Relaxed structures from a DFT study of gaseous GeCl(OMe); name: chloro(methoxo)germanium

They can include metastable forms and fragments. An ion may have rearranged or come apart. Learned potentials proposed many of the starting structures.

The neutral form of GeCl(OMe) (1 C, 1 Cl, 1 Ge, 3 H and 1 O atoms, singlet), relaxed in ωB97X-D3(BJ):
7
pbc="F F F"
Ge -1.931 -0.861 0.011
Cl -0.506 -2.409 -0.659
C 0.549 0.652 0.119
O -0.854 0.505 0.27
H 0.993 -0.206 -0.389
H 0.743 1.559 -0.459
H 1.006 0.76 1.107

The cation of GeCl(OMe) (1 C, 1 Cl, 1 Ge, 3 H and 1 O atoms, charge +1, doublet), relaxed in ωB97X-D3(BJ):
7
pbc="F F F"
Ge -0.059 -1.803 0.291
Cl -1.199 -2.813 1.698
C 0.296 0.978 -0.455
O -0.284 -0.104 0.326
H -0.132 1.882 -0.024
H 0 0.879 -1.498
H 1.378 0.981 -0.338

The anion of GeCl(OMe) (1 C, 1 Cl, 1 Ge, 3 H and 1 O atoms, charge -1, doublet), relaxed in ωB97X-D3(BJ):
7
pbc="F F F"
Ge -0.518 1.511 -1.316
Cl -2.363 1.208 0.138
C 0.582 -0.553 0.277
O 0.27 -0.144 -1.023
H 1.164 -1.486 0.235
H 1.186 0.199 0.814
H -0.32 -0.735 0.875
